Relaxed surfaces of Sr3Ba3CuSb2 (P-62m)

Miller indices refer to the conventional cell with roughly a = 8.9 Å, c = 5.1 Å. A slab's termination, or an adsorbate's site, needn't be the most stable one. Unless it was free, the lattice is the bulk crystal's, which may come from another functional.

A (10-10) slab (6 Ba, 2 Cu, 4 Sb and 6 Sr atoms), relaxed in r2SCAN:
18
Lattice="5.1194 0 0 0 8.9567 0 0 0 29.8929" pbc="T T F"
Ba 2.56 1.85 7.643
Sr 0 5.638 8.84
Sb 0 8.907 8.752
Sr 0 2.377 11.006
Ba 2.56 8.197 11.134
Cu 2.56 4.554 11.209
Sr 0 5.79 12.981
Sb 0 0.175 13.705
Ba 2.56 2.822 14.205
Ba 2.56 7.301 15.688
Sb 0 4.654 16.187
Sr 0 1.312 16.911
Cu 2.56 0.076 18.684
Ba 2.56 3.719 18.759
Sr 0 6.855 18.887
Sr 0 1.16 21.053
Sb 0 4.428 21.141
Ba 2.56 6.329 22.25

A (10-10) slab (12 Ba, 4 Cu, 8 Sb and 12 Sr atoms), relaxed in r2SCAN:
36
Lattice="5.1194 0 0 0 17.9133 0 0 0 31.3134" pbc="T T F"
Sr 0 15.883 7.648
Ba 2.56 12.737 8.092
Cu 2.56 17.571 8.538
Sr 0 1.441 9.595
Sr 0 10.017 9.857
Sb 0 13.408 10.439
Sb 0 4.474 10.807
Ba 2.56 6.812 10.94
Ba 2.56 16.153 11.085
Ba 2.56 2.646 12.512
Ba 2.56 11.56 12.467
Sb 0 8.954 13.025
Sb 0 17.905 13.017
Sr 0 14.576 13.671
Sr 0 5.667 13.79
Sr 0 2.151 15.657
Cu 2.56 4.526 15.657
Ba 2.56 8.229 15.657
Sr 0 11.204 15.657
Cu 2.56 13.431 15.657
Ba 2.56 17.054 15.657
Sr 0 5.667 17.523
Sr 0 14.576 17.642
Sb 0 8.954 18.289
Sb 0 17.905 18.297
Ba 2.56 2.646 18.801
Ba 2.56 11.56 18.846
Ba 2.56 16.153 20.229
Ba 2.56 6.812 20.373
Sb 0 4.474 20.506
Sb 0 13.408 20.875
Sr 0 10.017 21.457
Sr 0 1.441 21.719
Cu 2.56 17.571 22.776
Ba 2.56 12.737 23.221
Sr 0 15.883 23.666

A (11-20) slab (9 Ba, 3 Cu, 6 Sb and 9 Sr atoms), relaxed in r2SCAN with the first 9 atoms held:
27
Lattice="5.1194 0 0 0 15.5134 0 0 0 28.162" pbc="T T F"
Sr 0 1.966 12.378
Sr 0 13.547 12.378
Cu 2.56 0 13.513
Sb 0 5.171 13.513
Sb 0 10.342 13.513
Ba 2.56 7.757 14.334
Ba 2.56 3.168 15.343
Ba 2.56 12.345 15.343
Sr 0 0 15.784
Sr 0 5.65 7.733
Sr 0 9.863 7.733
Ba 2.56 0 9.053
Sb 0 2.641 9.19
Cu 2.56 7.757 9.185
Sb 0 12.872 9.19
Ba 2.56 4.52 10.75
Ba 2.56 10.993 10.75
Sr 0 7.757 11.187
Sr 0 5.768 16.93
Sr 0 9.746 16.93
Sb 0 2.489 18.071
Cu 2.56 7.757 18.063
Sb 0 13.024 18.071
Ba 2.56 0 18.752
Ba 2.56 4.296 19.701
Ba 2.56 11.217 19.701
Sr 0 7.757 20.323

A (0001) slab (9 Ba, 3 Cu, 6 Sb and 9 Sr atoms), relaxed in r2SCAN with the first 9 atoms held:
27
Lattice="8.9567 0 0 -4.4783 7.7567 0 0 0 28.5984" pbc="T T F"
Sr 2.27 0 13.019
Sr -1.135 1.966 13.019
Sb 4.478 2.586 13.019
Sb 0 5.171 13.019
Sr 3.343 5.791 13.019
Cu 0 0 15.579
Ba 5.298 0 15.579
Ba 1.829 3.168 15.579
Ba -2.649 4.589 15.579
Sr 2.57 0 7.505
Sr -1.285 2.225 7.505
Sr 3.193 5.531 7.505
Sb 4.478 2.586 8.099
Sb 0 5.171 8.099
Ba 5.392 0 10.388
Ba 1.782 3.087 10.388
Ba -2.696 4.67 10.388
Cu 0 0 10.545
Sr 2.331 0 18.051
Sr -1.166 2.019 18.051
Sr 3.313 5.738 18.051
Sb 4.478 2.586 18.29
Sb 0 5.171 18.29
Cu 0 0 20.043
Ba 5.674 0 20.789
Ba 1.641 2.843 20.789
Ba -2.837 4.914 20.789

A (21-30) slab (12 Ba, 4 Cu, 8 Sb and 12 Sr atoms), relaxed in r2SCAN with the first 12 atoms held:
36
Lattice="5.1194 0 0 0 23.6971 0 0 0 28.4763" pbc="T T F"
Cu 2.56 1.693 12.318
Sb 0 20.312 13.295
Ba 2.56 5.149 13.515
Sr 0 11.872 13.764
Sb 0 15.234 14.272
Sr 0 2.122 14.547
Sr 0 8.011 14.507
Ba 2.56 17.928 14.589
Ba 2.56 22.624 14.713
Cu 2.56 10.156 15.25
Sb 0 5.078 16.227
Ba 2.56 13.613 16.447
Sr 0 18.446 7.761
Ba 2.56 0.148 8.167
Sr 0 14.425 8.492
Sb 0 21.665 8.57
Cu 2.56 16.804 9.562
Sb 0 11.835 10.532
Sr 0 3.574 10.559
Ba 2.56 20.245 10.635
Ba 2.56 9.227 10.897
Sr 0 17.207 11.522
Sr 0 23.341 11.474
Sb 0 6.711 11.564
Ba 2.56 14.025 11.664
Sr 0 20.416 16.754
Sb 0 0.141 17.243
Ba 2.56 2.734 17.496
Sr 0 16.503 17.479
Ba 2.56 7.029 17.603
Sr 0 10.594 17.625
Cu 2.56 18.846 18.05
Sb 0 13.586 18.968
Ba 2.56 22.348 19.223
Sr 0 18.887 20.412
Ba 2.56 14.962 20.651
